Relaxed point defects in InAlO2 (R-3m)

Each is one defect in a periodic cell, named by the atoms that it adds and removes. Nearby atoms may have rearranged, and its site needn't be the most stable one. Unless it was free, the lattice is the bulk crystal's, which may come from another functional.

One O vacancy (Al25In25O49), relaxed in r2SCAN:
99
Lattice="-7.2434 -4.182 6.442 0 8.3639 6.442 -7.2434 4.182 -6.442" pbc="T T T"
In -7.243 4.182 -5.688
Al -8.801 3.283 -3.15
Al -5.686 3.283 -3.15
Al -7.243 5.98 -3.15
O -7.243 2.581 -2.348
O -8.63 4.983 -2.348
O -5.857 4.983 -2.348
O -10.181 2.486 -2.236
O -4.305 2.486 -2.236
O -7.243 7.574 -2.236
In -10.157 2.5 0.029
In -7.243 2.51 0.023
In -4.329 2.5 0.029
In -8.691 5.018 0.023
In -5.795 5.018 0.023
In -7.243 7.547 0.029
O -11.578 -0.019 2.272
O -8.687 0.011 2.255
O -5.8 0.011 2.255
O -2.909 -0.019 2.272
O -13.048 2.529 2.272
O -10.142 2.508 2.26
O -7.243 2.513 2.262
O -4.344 2.508 2.26
O -1.438 2.529 2.272
O -11.577 5.017 2.255
O -8.689 5.017 2.262
O -5.798 5.017 2.262
O -2.909 5.017 2.255
O -10.134 7.518 2.255
O -7.243 7.53 2.26
O -4.353 7.518 2.255
O -8.714 10.036 2.272
O -5.773 10.036 2.272
Al -10.112 -0.842 3.209
Al -7.243 -0.833 3.205
Al -4.375 -0.842 3.209
Al -11.592 1.671 3.198
Al -8.691 1.673 3.225
Al -5.796 1.673 3.225
Al -2.894 1.671 3.198
Al -13.028 4.209 3.209
Al -10.14 4.183 3.225
Al -7.243 4.182 3.227
Al -4.346 4.183 3.225
Al -1.458 4.209 3.209
Al -11.586 6.689 3.205
Al -8.692 6.69 3.225
Al -5.794 6.69 3.225
Al -2.9 6.689 3.205
Al -10.16 9.178 3.209
Al -7.243 9.204 3.198
Al -4.327 9.178 3.209
O -8.685 -1.668 4.165
O -5.802 -1.668 4.165
O -10.151 0.835 4.173
O -7.243 0.838 4.179
O -4.335 0.835 4.173
O -11.596 3.337 4.173
O -8.694 3.344 4.178
O -5.792 3.344 4.178
O -2.891 3.337 4.173
O -13.03 5.858 4.165
O -10.139 5.854 4.179
O -7.243 5.857 4.178
O -4.348 5.854 4.179
O -1.457 5.858 4.165
O -11.588 8.355 4.165
O -8.688 8.374 4.173
O -5.799 8.374 4.173
O -2.898 8.355 4.165
In -8.666 -1.707 6.397
In -5.82 -1.707 6.397
In -10.135 0.826 6.43
In -7.243 0.831 6.449
In -4.352 0.826 6.43
In -8.693 3.345 6.444
In -5.793 3.345 6.444
In -11.596 3.356 6.43
In -2.891 3.356 6.43
In -13.055 5.894 6.397
In -10.145 5.857 6.449
In -7.243 5.856 6.444
In -4.342 5.857 6.449
In -1.432 5.894 6.397
In -11.632 8.359 6.397
In -8.704 8.364 6.43
In -5.783 8.364 6.43
In -2.855 8.359 6.397
O -7.243 0.845 8.7
O -8.705 3.338 8.682
O -5.782 3.338 8.682
O -10.133 5.85 8.7
O -7.243 5.87 8.682
O -4.353 5.85 8.7
Al -7.243 2.542 9.673
Al -8.664 5.002 9.673
Al -5.823 5.002 9.673
O -7.243 4.182 10.594
